Relaxed structures from a DFT study of perovskite CaTiO3 with 1 Ga for Ti and 1 interstitial H in 8 formula units; lowest arrangement found, stress-free

They can include metastable forms, forms that only their symmetry keeps from distorting, and reference structures, such as a clean host or a free molecule. Many lattices were held, and may come from another functional. Learned potentials proposed many of the starting structures, and made any amorphous part.

A crystal, started in the perovskite structure (8 Ca, 1 Ga, 1 H, 24 O and 7 Ti atoms), loosely relaxed in PBEsol with the lattice free:
41
Lattice="7.6809 0.0852 -0.0036 0.085 7.6292 -0.0036 -0.0035 -0.0036 7.5771" pbc="T T T"
O 3.882 2.269 1.476
O 6.115 3.888 1.509
O 7.736 6.119 1.525
O 2.312 7.643 1.549
Ti 1.953 5.754 1.812
Ti 5.803 5.758 1.828
Ti 1.879 1.931 1.873
Ti 5.692 1.979 1.918
O 3.897 5.468 2.117
O 5.453 0.074 2.152
O 0.033 1.618 2.224
O 1.656 3.839 2.169
O 5.493 2.378 3.745
Ca 7.578 3.733 3.725
Ca 3.59 3.815 3.686
O 6.163 5.563 3.719
O 1.753 6.086 3.726
Ca 3.759 7.387 3.688
Ca 7.534 7.53 3.694
O 2.463 1.722 3.758
H 3.828 1.912 4.985
O 7.672 1.626 5.244
O 5.409 0.064 5.289
O 1.599 3.849 5.327
O 3.892 5.439 5.324
Ga 1.825 1.924 5.648
Ti 1.954 5.75 5.624
Ti 5.795 5.849 5.628
Ti 5.951 1.99 5.706
O 3.859 2.221 5.932
O 7.705 6.121 5.931
O 6.122 3.854 5.954
O 2.284 7.616 5.963
Ca 0.237 0.122 7.541
Ca 3.937 0.258 7.516
O 6.027 1.576 7.512
Ca 0.186 4.025 7.521
Ca 4.07 4.021 7.498
O 2.18 5.358 7.533
O 5.419 6.011 7.511
O 1.524 2.134 7.569

A crystal, started in the perovskite structure (8 Ca, 1 Ga, 1 H, 24 O and 7 Ti atoms), relaxed in PBEsol with the lattice free:
41
Lattice="7.6438 -0.0003 0.0006 -0.0003 7.6276 0.0963 0.0006 0.0963 7.6111" pbc="T T T"
O 1.572 2.218 0.052
O 2.245 5.414 0.075
Ca 0.054 0.212 0.167
Ca 0.039 3.947 0.267
O 0.008 5.94 1.601
O 3.834 2.308 1.659
O 2.227 7.639 1.685
O 5.419 7.642 1.677
Ti 1.989 1.936 1.93
Ti 1.933 5.719 1.942
Ti 5.758 5.74 1.93
Ti 5.773 1.917 2.019
O 7.626 1.554 2.18
O 1.605 3.838 2.264
O 6.053 3.826 2.266
O 3.834 5.51 2.308
Ca 3.821 7.444 3.59
Ca 3.819 3.691 3.71
O 2.328 1.632 3.824
O 5.321 1.628 3.847
O 1.624 6.074 3.86
O 6.061 6.08 3.866
Ca 0.076 0.169 4.033
Ca 0.033 4.153 3.954
H 3.868 1.548 5.102
O 0 2.251 5.25
O 5.417 3.875 5.441
O 2.267 3.916 5.456
O 3.847 6.193 5.559
Ga 1.836 2.015 5.753
Ti 5.917 2.083 5.78
Ti 1.938 5.814 5.759
Ti 5.783 5.867 5.767
O 6.111 0.084 6.009
O 0.005 5.411 5.989
O 3.836 1.701 6.082
O 1.567 7.683 6.11
Ca 3.813 3.794 7.395
O 6.082 2.313 7.614
Ca 3.818 7.478 7.587
O 5.422 5.501 7.675

A crystal, started in the perovskite structure (8 Ca, 1 Ga, 1 H, 24 O and 7 Ti atoms), relaxed in r2SCAN+rVV10 with the lattice free:
41
Lattice="7.6534 -0.0006 -0.0005 -0.0006 7.6315 0.0865 -0.0005 0.0864 7.6182" pbc="T T T"
O 1.587 2.214 0.045
O 2.241 5.419 0.066
Ca 0.053 0.202 0.157
Ca 0.04 3.945 0.248
O 0.012 5.94 1.604
O 3.841 2.292 1.662
O 2.225 7.64 1.679
O 5.438 7.644 1.667
Ti 1.978 1.934 1.931
Ti 1.93 5.725 1.937
Ti 5.762 5.733 1.927
Ti 5.773 1.914 2.008
O 7.641 1.562 2.174
O 1.62 3.837 2.258
O 6.058 3.826 2.261
O 3.842 5.511 2.291
Ca 3.826 7.451 3.59
Ca 3.819 3.695 3.714
O 2.316 1.632 3.829
O 5.346 1.624 3.845
Ca 0.037 4.135 3.95
O 1.636 6.07 3.855
O 6.063 6.08 3.86
Ca 0.074 0.161 4.025
H 3.858 1.536 5.121
O 0 2.242 5.273
O 5.429 3.872 5.44
O 2.256 3.908 5.458
O 3.853 6.183 5.556
Ga 1.836 2.009 5.755
Ti 5.922 2.069 5.777
Ti 1.937 5.81 5.761
Ti 5.783 5.855 5.762
O 6.106 0.078 6.016
O 0.005 5.419 5.983
O 3.835 1.705 6.08
O 1.581 7.684 6.101
Ca 3.816 3.788 7.413
O 6.08 2.307 7.616
Ca 3.824 7.488 7.588
O 5.44 5.494 7.673

A crystal, started in the perovskite structure (8 Ca, 1 Ga, 1 H, 24 O and 7 Ti atoms), relaxed in LDA with the lattice free:
41
Lattice="7.5598 -0.0018 -0.0019 -0.0018 7.5521 0.1025 -0.0019 0.1025 7.5357" pbc="T T T"
O 1.555 2.208 0.053
O 2.238 5.35 0.076
Ca 0.046 0.22 0.17
Ca 0.032 3.913 0.277
O 0.013 5.888 1.573
O 3.8 2.298 1.65
O 2.216 7.566 1.665
O 5.357 7.571 1.655
Ti 1.94 1.917 1.92
Ti 1.901 5.672 1.93
Ti 5.687 5.673 1.924
Ti 5.688 1.896 1.983
O 7.555 1.53 2.159
O 1.584 3.801 2.257
O 6.003 3.791 2.253
O 3.797 5.451 2.297
Ca 3.777 7.371 3.551
Ca 3.77 3.644 3.669
O 2.313 1.61 3.795
O 5.258 1.607 3.815
O 1.599 6.029 3.824
O 6.008 6.035 3.827
Ca 0.032 4.124 3.929
Ca 0.068 0.177 4.008
H 3.811 1.528 5.04
O 0.001 2.238 5.194
O 5.35 3.85 5.378
O 2.245 3.882 5.395
O 3.806 6.151 5.498
Ga 1.814 2.001 5.701
Ti 5.844 2.054 5.715
Ti 1.907 5.76 5.716
Ti 5.702 5.8 5.714
O 0.006 5.359 5.94
O 6.048 0.094 5.958
O 3.792 1.689 6.023
O 1.543 7.617 6.068
Ca 3.766 3.746 7.317
O 6.013 2.307 7.544
Ca 3.774 7.402 7.509
O 5.353 5.442 7.599
